Relaxed structures from a DFT study of the aqueous oxidation of the Si-Ge bond of Si(GeH3)2F-GeH3 (a cluster model of SiGe) by peracetic acid; 3 further explicit waters, multistep oxidation

They can include metastable forms and fragments. Learned potentials proposed many of the starting structures.

The reactants' complex (2 C, 1 F, 3 Ge, 19 H, 6 O and 1 Si atoms, singlet), relaxed in B3LYP-D4 in a continuum of water:
32
pbc="F F F"
F -0.685 3.187 2.77
Si -0.413 2.036 1.593
Ge -2.165 0.436 1.952
Ge -0.492 3.26 -0.468
Ge 1.771 1.184 2.117
O 0.024 0.052 -0.412
O -0.986 -0.11 -1.408
C -1.546 -1.339 -1.393
C -2.683 -1.406 -2.365
O -1.177 -2.237 -0.664
O 2.165 -0.093 -1.843
O 1.003 -2.601 1.057
O 3.211 -2.192 -0.509
H -3.038 0.234 0.699
H -3.076 0.939 3.095
H -1.583 -0.929 2.368
H 0.778 3.013 -1.305
H -0.584 4.773 -0.166
H -1.718 2.868 -1.316
H 2.623 0.959 0.856
H 1.675 -0.153 2.883
H 2.505 2.195 3.025
H 0.877 0.039 -0.974
H -3.618 -1.303 -1.789
H -2.681 -2.391 -2.85
H -2.633 -0.603 -3.11
H 2.734 0.678 -1.695
H 2.634 -0.857 -1.409
H 0.251 -2.33 0.486
H 1.045 -1.922 1.749
H 3.349 -2.989 -1.043
H 2.432 -2.398 0.069

The products' complex (2 C, 1 F, 3 Ge, 19 H, 6 O and 1 Si atoms, singlet), relaxed in B3LYP-D4 in a continuum of water:
32
pbc="F F F"
F -0.371 3.173 2.066
Si -0.432 1.887 1.037
Ge -0.279 2.843 -1.159
Ge -2.464 0.742 1.619
Ge 1.578 0.246 2.894
O 0.908 0.999 1.352
O -1.032 -0.749 -0.959
C -0.767 -0.694 -2.161
C -1.807 -0.793 -3.238
O 0.457 -0.519 -2.612
O 2.649 -2.639 0.261
O 2.259 -0.145 -0.814
O -0.004 -2.534 0.896
H 1.129 2.643 -1.75
H -0.56 4.358 -1.064
H -1.314 2.223 -2.115
H -2.203 -0.739 1.947
H -3.482 0.823 0.466
H -3.101 1.404 2.862
H 2.81 -0.52 2.413
H 0.466 -0.656 3.445
H 1.911 1.419 3.825
H 3.186 -2.578 1.066
H -1.479 -1.49 -4.023
H -1.923 0.2 -3.702
H -2.768 -1.111 -2.817
H 1.712 -2.66 0.58
H -0.21 -2.185 1.777
H 2.495 -1.031 -0.442
H 1.822 0.322 -0.067
H -0.331 -1.848 0.273
H 1.143 -0.39 -1.856

An intermediate (2 C, 1 F, 3 Ge, 19 H, 6 O and 1 Si atoms, singlet), relaxed in B3LYP-D4 in a continuum of water:
32
pbc="F F F"
F -0.648 3.023 2.232
Si -0.417 1.685 1.133
Ge -2.472 0.636 1.792
Ge -0.366 3.15 -0.766
Ge 1.632 0.958 2.169
O -0.028 0.099 -0.076
O -1.117 -0.095 -1.002
C -1.433 -1.386 -1.192
C -2.622 -1.514 -2.095
O -0.837 -2.315 -0.679
O 1.956 0.068 -1.583
O 1.361 -2.753 0.949
O 3.281 -1.854 -0.685
H -3.686 1.211 1.024
H -2.745 0.897 3.294
H -2.491 -0.895 1.584
H 0.135 2.494 -2.071
H 0.553 4.364 -0.483
H -1.768 3.737 -1.061
H 2.8 0.758 1.179
H 1.444 -0.39 2.909
H 2.097 1.985 3.226
H 1.116 0.122 -0.933
H -3.482 -1.812 -1.475
H -2.431 -2.312 -2.825
H -2.855 -0.571 -2.606
H 2.462 0.894 -1.481
H 2.56 -0.73 -1.243
H 0.561 -2.484 0.443
H 1.365 -2.182 1.734
H 3.458 -2.531 -1.357
H 2.618 -2.259 -0.055

A reactant or product on its own (1 F, 3 Ge, 9 H, 1 O and 1 Si atoms, singlet), relaxed in B3LYP-D4 in a continuum of water:
15
pbc="F F F"
F -0.158 -0.248 -2.209
Si -0.344 0.051 -0.602
Ge -2.377 1.293 -0.373
Ge -0.324 -2.099 0.466
O 0.894 0.991 -0.127
Ge 2.653 0.789 0.333
H -2.639 1.589 1.118
H -3.573 0.492 -0.925
H -2.289 2.634 -1.131
H -0.228 -1.93 1.996
H -1.625 -2.863 0.146
H 0.87 -2.954 -0.007
H 3.454 1.04 -0.951
H 2.886 1.859 1.405
H 2.799 -0.645 0.862
